Relaxed structures from a DFT study of interstitial Cr in Ge (Fd-3m)

They can include metastable forms and reference structures, such as a clean host or a free molecule. Learned potentials proposed many of the starting structures, and made any amorphous part.

A periodic cell (CrGe256, charge +1, net moment 5 μB), relaxed in HSE06:
257
Lattice="-11.372 11.372 11.372 11.372 -11.372 11.372 11.372 11.372 -11.372" pbc="T T T"
Ge 8.538 8.529 -8.53
Ge 12.795 7.108 -7.106
Ge 9.956 9.951 -7.107
Ge 7.127 12.814 -7.096
Ge 8.538 5.685 -5.685
Ge 14.214 5.686 -5.686
Ge 5.723 8.529 -5.685
Ge 11.375 8.529 -5.685
Ge 8.538 11.373 -5.686
Ge 5.687 14.224 -5.686
Ge 12.794 4.265 -4.265
Ge 18.474 4.262 -4.263
Ge 9.956 7.107 -4.264
Ge 7.118 9.962 -4.253
Ge 4.275 12.805 -4.253
Ge 4.335 7.036 -4.193
Ge 14.215 2.844 -2.845
Ge 5.746 5.625 -2.782
Ge 11.375 5.685 -2.842
Ge 2.842 8.529 -2.805
Ge 8.538 8.529 -2.841
Ge 5.691 11.378 -2.837
Ge 2.842 14.224 -2.841
Ge 1.419 1.417 -1.418
Ge 12.791 1.424 -1.426
Ge 4.253 4.244 -1.401
Ge 9.953 4.265 -1.421
Ge 15.633 4.27 -1.426
Ge 1.409 7.096 -1.41
Ge 7.127 7.118 -1.401
Ge 12.794 7.109 -1.421
Ge 4.275 9.962 -1.41
Ge 9.954 9.952 -1.418
Ge 1.432 12.814 -1.401
Ge 7.112 12.798 -1.416
Ge 4.265 15.641 -1.418
Ge 1.422 18.48 -1.421
Ge 2.843 -0.003 0.002
Ge 0.001 2.842 0.001
Ge 5.689 2.832 0.011
Ge 11.373 2.843 0
Ge 17.062 2.854 -0.01
Ge 2.842 5.685 0.01
Ge 8.539 5.682 0.011
Ge 14.215 5.688 -0.001
Ge -0.002 8.529 0.01
Ge 5.687 8.529 0.01
Ge 11.374 8.528 0.002
Ge 2.842 11.373 0.01
Ge 8.529 11.37 0.001
Ge -0.005 14.226 0.011
Ge 5.683 14.216 0.001
Ge 2.842 17.06 0.002
Ge 0.002 19.901 -0.001
Ge 1.422 -1.423 1.422
Ge 7.102 -1.42 1.419
Ge 12.781 -1.41 1.411
Ge -1.419 1.421 1.422
Ge 4.261 1.416 1.427
Ge 9.945 1.426 1.417
Ge 15.625 1.442 1.402
Ge 1.419 4.262 1.426
Ge 7.107 4.265 1.425
Ge 12.791 4.269 1.419
Ge -1.425 7.106 1.426
Ge 4.264 7.107 1.428
Ge 9.955 7.11 1.427
Ge 1.421 9.951 1.428
Ge 7.11 9.952 1.426
Ge -1.422 12.793 1.425
Ge 4.265 12.796 1.427
Ge 9.95 12.79 1.422
Ge 1.423 15.642 1.427
Ge 7.104 15.637 1.422
Ge -1.418 18.478 1.419
Ge 2.842 -2.843 2.844
Ge 8.519 -2.843 2.842
Ge 0.003 0.001 2.843
Ge 5.684 -0.003 2.846
Ge 11.366 0.006 2.838
Ge 17.118 0.06 2.783
Ge 2.843 2.842 2.846
Ge 8.528 2.844 2.845
Ge -2.833 2.854 2.839
Ge 14.214 2.852 2.842
Ge 0.002 5.688 2.845
Ge 5.686 5.685 2.847
Ge 11.374 5.687 2.846
Ge -2.845 8.529 2.846
Ge 2.842 8.529 2.847
Ge 8.529 8.528 2.846
Ge -0.001 11.372 2.847
Ge 5.683 11.369 2.845
Ge 11.371 11.369 2.843
Ge -2.843 14.214 2.845
Ge 2.842 14.216 2.846
Ge 8.518 14.204 2.839
Ge 0.001 17.06 2.846
Ge 5.682 17.057 2.843
Ge 15.707 -1.351 4.194
Ge 7.101 -4.265 4.265
Ge 4.262 -1.422 4.266
Ge 9.939 -1.41 4.253
Ge 1.422 1.421 4.266
Ge 7.102 1.424 4.263
Ge 12.781 1.433 4.254
Ge -1.417 4.27 4.267
Ge 4.263 4.265 4.266
Ge 9.947 4.269 4.264
Ge 15.636 4.27 4.265
Ge -4.266 7.108 4.266
Ge 1.421 7.108 4.267
Ge 7.107 7.109 4.266
Ge 12.793 7.109 4.266
Ge -1.422 9.949 4.266
Ge 4.263 9.95 4.267
Ge 9.95 9.95 4.266
Ge -4.262 12.789 4.263
Ge 1.422 12.793 4.266
Ge 7.102 12.788 4.267
Ge -1.418 15.633 4.263
Ge 4.263 15.637 4.266
Ge -4.254 18.468 4.254
Ge 8.519 -5.687 5.686
Ge 5.682 -2.843 5.686
Ge 11.334 -2.843 5.686
Cr 14.215 -2.843 5.687
Ge 2.842 -0.001 5.686
Ge 8.519 0.001 5.686
Ge 14.214 0.037 5.686
Ge 0.002 2.844 5.686
Ge 5.683 2.844 5.687
Ge 11.37 2.852 5.687
Ge -2.843 5.688 5.686
Ge 2.842 5.686 5.686
Ge 8.527 5.688 5.687
Ge 14.214 5.689 5.687
Ge -5.687 8.529 5.686
Ge 0 8.529 5.686
Ge 5.685 8.529 5.686
Ge 11.372 8.529 5.687
Ge -2.843 11.369 5.687
Ge 2.842 11.371 5.686
Ge 8.527 11.369 5.686
Ge -5.686 14.205 5.686
Ge 0.002 14.214 5.687
Ge 5.683 14.214 5.686
Ge 12.781 -7.119 7.119
Ge 4.262 -4.264 7.107
Ge 9.939 -4.276 7.119
Ge 1.423 -1.422 7.107
Ge 7.101 -1.421 7.108
Ge -1.418 1.424 7.11
Ge 4.263 1.421 7.107
Ge 9.93 1.441 7.097
Ge -4.262 4.269 7.109
Ge 1.422 4.265 7.107
Ge 7.102 4.27 7.106
Ge 12.793 4.27 7.108
Ge -7.109 7.109 7.107
Ge -1.422 7.109 7.107
Ge 4.263 7.108 7.106
Ge 9.95 7.108 7.107
Ge -4.266 9.95 7.107
Ge 1.422 9.95 7.106
Ge 7.107 9.949 7.107
Ge -7.108 12.788 7.108
Ge -1.417 12.788 7.106
Ge 4.263 12.793 7.107
Ge 9.947 12.789 7.109
Ge -4.245 15.616 7.097
Ge 12.722 -1.351 7.179
Ge 5.684 -5.684 8.527
Ge 11.366 -5.692 8.535
Ge 2.842 -2.843 8.529
Ge 8.519 -2.843 8.531
Ge 0.001 -0.003 8.527
Ge 5.682 0 8.53
Ge -2.843 2.844 8.528
Ge 2.842 2.842 8.527
Ge 8.518 2.854 8.534
Ge -5.689 5.687 8.527
Ge -0.001 5.685 8.526
Ge 5.683 5.688 8.528
Ge 11.371 5.689 8.53
Ge -8.53 8.529 8.529
Ge -2.845 8.528 8.527
Ge 2.842 8.529 8.526
Ge 8.529 8.529 8.527
Ge -5.686 11.369 8.53
Ge 0.002 11.369 8.528
Ge 5.686 11.372 8.526
Ge -8.53 14.205 8.531
Ge -2.833 14.204 8.534
Ge 8.528 14.214 8.528
Ge 11.311 0.06 8.59
Ge 1.423 1.416 9.946
Ge -1.422 4.265 9.948
Ge 4.265 4.261 9.946
Ge -4.27 7.11 9.946
Ge 1.421 7.107 9.945
Ge 7.11 7.106 9.946
Ge 9.955 9.948 9.946
Ge -1.425 9.952 9.946
Ge 4.264 9.951 9.945
Ge 7.107 12.793 9.948
Ge 9.945 -7.113 9.956
Ge 7.102 -4.266 9.954
Ge 4.263 -1.423 9.951
Ge 9.93 -1.432 9.971
Ge 7.104 1.421 9.951
Ge 9.95 4.267 9.951
Ge -7.109 9.95 9.951
Ge -4.266 12.79 9.951
Ge 8.528 -5.684 11.373
Ge 5.683 -2.843 11.374
Ge 2.842 -0.003 11.371
Ge 8.518 0.004 11.383
Ge -0.005 2.832 11.362
Ge 5.683 2.842 11.372
Ge -2.854 5.682 11.362
Ge 2.842 5.685 11.363
Ge 8.529 5.688 11.372
Ge -5.689 8.528 11.371
Ge -0.002 8.529 11.363
Ge 5.687 8.529 11.363
Ge -2.844 11.37 11.372
Ge 2.842 11.373 11.363
Ge 8.539 11.376 11.362
Ge 7.107 -7.105 12.794
Ge 4.263 -4.264 12.794
Ge 1.422 -1.422 12.794
Ge 7.102 -1.424 12.799
Ge 4.265 1.417 12.791
Ge 1.432 4.244 12.774
Ge 7.112 4.259 12.789
Ge -7.109 7.109 12.794
Ge -1.442 7.118 12.774
Ge 4.275 7.096 12.783
Ge 7.127 9.94 12.774
Ge 5.686 -5.683 14.215
Ge 2.842 -2.843 14.216
Ge 5.683 -0.002 14.218
Ge 2.842 2.833 14.214
Ge -0.061 5.625 14.155
Ge 5.691 5.68 14.21
Ge 2.842 8.529 14.178
Ge 4.263 -1.423 15.638
Ge 1.421 1.416 15.637
Ge -1.442 4.244 15.648
Ge 4.275 4.253 15.625
Ge 1.35 7.036 15.566
Ge 2.842 -0.004 17.059
Ge -0.002 2.833 17.058
Ge 2.842 5.649 17.058
Ge 1.421 -1.423 18.479
Ge 0.002 -0.002 19.899

A periodic cell (CrGe256, charge +1, net moment 5 μB), relaxed in r2SCAN:
257
Lattice="-11.3521 11.3521 11.3521 11.3521 -11.3521 11.3521 11.3521 11.3521 -11.3521" pbc="T T T"
Ge 8.522 8.514 -8.515
Ge 12.772 7.095 -7.094
Ge 9.937 9.933 -7.095
Ge 7.113 12.79 -7.084
Ge 8.522 5.674 -5.675
Ge 14.189 5.676 -5.675
Ge 5.711 8.514 -5.675
Ge 11.354 8.514 -5.675
Ge 8.522 11.353 -5.675
Ge 5.676 14.199 -5.675
Ge 12.771 4.257 -4.258
Ge 18.441 4.254 -4.255
Ge 9.937 7.095 -4.256
Ge 15.606 7.095 -4.257
Ge 4.324 7.027 -4.189
Ge 7.105 9.944 -4.245
Ge 4.267 12.782 -4.245
Ge 14.189 2.839 -2.84
Ge 19.864 2.837 -2.839
Ge 5.733 5.618 -2.779
Ge 11.354 5.675 -2.837
Ge 2.837 8.514 -2.801
Ge 8.522 8.514 -2.836
Ge 5.681 11.358 -2.831
Ge 2.837 14.199 -2.836
Ge 1.416 1.414 -1.416
Ge 12.768 1.422 -1.423
Ge 4.245 4.237 -1.399
Ge 9.935 4.257 -1.419
Ge 15.605 4.262 -1.423
Ge 1.406 7.083 -1.408
Ge 7.113 7.106 -1.399
Ge 12.771 7.096 -1.419
Ge 4.267 9.944 -1.407
Ge 9.936 9.934 -1.416
Ge 1.429 12.79 -1.399
Ge 7.099 12.776 -1.413
Ge 4.257 15.613 -1.416
Ge 1.419 18.448 -1.419
Ge 2.837 -0.003 0.002
Ge 0.001 2.837 0.002
Ge 5.679 2.827 0.011
Ge 11.353 2.839 0
Ge 17.031 2.848 -0.01
Ge 2.837 5.675 0.01
Ge 8.523 5.672 0.011
Ge 14.189 5.678 0
Ge -0.003 8.514 0.01
Ge 5.676 8.514 0.01
Ge 11.353 8.513 0.002
Ge 8.514 11.35 0.002
Ge 2.837 11.353 0.01
Ge -0.005 14.2 0.011
Ge 5.673 14.191 0.001
Ge 2.836 17.03 0.002
Ge 0.001 19.866 0
Ge 1.419 -1.421 1.42
Ge 7.089 -1.418 1.417
Ge 12.758 -1.408 1.409
Ge -1.417 1.418 1.42
Ge 4.253 1.414 1.425
Ge 9.927 1.424 1.414
Ge 15.597 1.438 1.4
Ge 1.416 4.254 1.424
Ge 7.093 4.257 1.423
Ge 12.768 4.261 1.417
Ge -1.423 7.093 1.424
Ge 4.256 7.095 1.425
Ge 9.937 7.097 1.425
Ge 1.418 9.933 1.425
Ge 7.096 9.934 1.424
Ge -1.42 12.771 1.423
Ge 4.257 12.774 1.424
Ge 9.932 12.768 1.42
Ge 1.42 15.614 1.425
Ge 7.091 15.609 1.42
Ge -1.416 18.445 1.417
Ge 2.837 -2.838 2.839
Ge 8.504 -2.838 2.837
Ge 0.002 0 2.838
Ge 5.673 -0.003 2.841
Ge 11.345 0.006 2.832
Ge 17.085 0.058 2.781
Ge -2.829 2.848 2.835
Ge 2.837 2.837 2.841
Ge 8.512 2.839 2.841
Ge 14.189 2.847 2.837
Ge 0.001 5.678 2.84
Ge 5.675 5.675 2.842
Ge 11.353 5.678 2.841
Ge -2.84 8.514 2.841
Ge 2.837 8.514 2.842
Ge 8.514 8.513 2.841
Ge 5.672 11.35 2.84
Ge 11.35 11.349 2.838
Ge -0.002 11.352 2.842
Ge -2.838 14.189 2.841
Ge 2.836 14.191 2.841
Ge 8.502 14.179 2.835
Ge 0.001 17.03 2.841
Ge 5.672 17.027 2.838
Ge 9.921 -1.408 4.246
Ge 15.676 -1.352 4.19
Ge 12.758 1.43 4.246
Ge -4.247 18.435 4.246
Ge 7.088 -4.258 4.258
Ge 4.254 -1.42 4.258
Ge 1.418 1.418 4.259
Ge 7.089 1.421 4.256
Ge -1.415 4.262 4.26
Ge 4.255 4.257 4.258
Ge 9.929 4.261 4.256
Ge 15.608 4.262 4.258
Ge -4.259 7.096 4.259
Ge 1.418 7.095 4.259
Ge 7.093 7.096 4.258
Ge 12.771 7.097 4.258
Ge -1.42 9.932 4.258
Ge 4.255 9.932 4.259
Ge 9.932 9.932 4.259
Ge -4.256 12.766 4.256
Ge 1.419 12.771 4.258
Ge 7.089 12.766 4.26
Ge -1.416 15.606 4.256
Ge 4.255 15.609 4.259
Ge 8.504 -5.678 5.677
Ge 5.672 -2.838 5.677
Ge 11.315 -2.838 5.677
Cr 14.188 -2.838 5.677
Ge 2.837 -0.001 5.677
Ge 8.504 0.001 5.677
Ge 14.189 0.036 5.677
Ge 0.001 2.839 5.676
Ge 5.673 2.839 5.677
Ge 11.35 2.847 5.677
Ge -2.838 5.678 5.676
Ge 2.837 5.676 5.677
Ge 8.512 5.678 5.677
Ge 14.189 5.679 5.677
Ge -5.678 8.514 5.677
Ge -0.001 8.514 5.677
Ge 5.674 8.514 5.677
Ge 11.351 8.514 5.677
Ge -2.838 11.35 5.677
Ge 8.512 11.35 5.676
Ge 2.837 11.352 5.677
Ge -5.676 14.181 5.677
Ge 0.001 14.189 5.677
Ge 5.673 14.189 5.676
Ge 12.758 -7.106 7.107
Ge 9.921 -4.269 7.107
Ge 1.419 -1.42 7.095
Ge 7.088 -1.419 7.096
Ge -1.416 1.421 7.097
Ge 4.255 1.418 7.094
Ge 9.912 1.438 7.085
Ge -4.256 4.261 7.097
Ge 1.419 4.257 7.095
Ge 7.089 4.262 7.093
Ge 12.77 4.262 7.096
Ge -7.097 7.097 7.095
Ge -1.42 7.096 7.095
Ge 4.255 7.095 7.094
Ge 9.932 7.096 7.095
Ge -4.259 9.932 7.095
Ge 1.419 9.932 7.094
Ge 7.094 9.932 7.095
Ge 12.771 9.931 7.095
Ge -7.096 12.765 7.096
Ge -1.415 12.766 7.093
Ge 4.255 12.771 7.095
Ge 9.929 12.766 7.097
Ge -4.239 15.589 7.085
Ge 12.702 -1.351 7.164
Ge 5.673 -5.674 8.513
Ge 11.345 -5.683 8.521
Ge 2.837 -2.838 8.514
Ge 8.503 -2.838 8.516
Ge 0 -0.003 8.512
Ge 5.672 0 8.515
Ge -2.838 2.839 8.513
Ge 2.836 2.837 8.512
Ge 8.502 2.848 8.519
Ge -5.68 5.678 8.512
Ge -0.002 5.675 8.512
Ge 5.672 5.678 8.513
Ge 11.35 5.679 8.515
Ge -8.515 8.514 8.514
Ge -2.84 8.513 8.513
Ge 2.837 8.514 8.511
Ge 8.514 8.514 8.512
Ge -5.677 11.349 8.515
Ge 0.001 11.35 8.513
Ge 5.675 11.352 8.512
Ge -8.515 14.181 8.516
Ge -2.829 14.18 8.519
Ge 11.293 0.058 8.573
Ge 9.927 -7.101 9.939
Ge 7.089 -4.259 9.937
Ge 4.255 -1.42 9.933
Ge 1.42 1.414 9.929
Ge 7.091 1.418 9.933
Ge -1.42 4.257 9.931
Ge 4.257 4.254 9.929
Ge 9.932 4.26 9.933
Ge -4.263 7.097 9.929
Ge 1.418 7.095 9.928
Ge 7.097 7.093 9.929
Ge -7.097 9.932 9.933
Ge -1.423 9.934 9.929
Ge 4.256 9.933 9.928
Ge 9.937 9.93 9.929
Ge -4.259 12.768 9.933
Ge 7.093 12.771 9.931
Ge 9.912 -1.43 9.953
Ge -0.005 2.827 11.342
Ge -2.85 5.672 11.342
Ge 2.837 5.674 11.343
Ge -0.003 8.514 11.343
Ge 5.676 8.514 11.343
Ge 2.837 11.353 11.343
Ge 8.523 11.356 11.343
Ge 8.512 -5.674 11.354
Ge 5.672 -2.838 11.354
Ge 2.836 -0.003 11.352
Ge 8.502 0.004 11.363
Ge 5.673 2.837 11.352
Ge 8.514 5.678 11.352
Ge -5.679 8.513 11.352
Ge -2.84 11.35 11.352
Ge 7.094 -7.092 12.772
Ge 4.255 -4.257 12.772
Ge 1.419 -1.42 12.772
Ge 7.089 -1.422 12.777
Ge 4.257 1.414 12.769
Ge 1.429 4.237 12.752
Ge 7.099 4.251 12.766
Ge -7.097 7.096 12.772
Ge -1.44 7.106 12.752
Ge 4.267 7.083 12.761
Ge 7.113 9.922 12.752
Ge -0.059 5.618 14.133
Ge 5.675 -5.673 14.19
Ge 2.837 -2.838 14.191
Ge 5.672 -0.002 14.193
Ge 2.837 2.828 14.19
Ge 5.681 5.669 14.184
Ge 2.837 8.514 14.154
Ge 1.35 7.027 15.542
Ge 4.255 -1.421 15.61
Ge 1.418 1.413 15.61
Ge -1.44 4.237 15.621
Ge 4.267 4.246 15.598
Ge 2.837 -0.004 17.029
Ge -0.003 2.828 17.029
Ge 2.837 5.64 17.029
Ge 0.001 -0.002 19.865
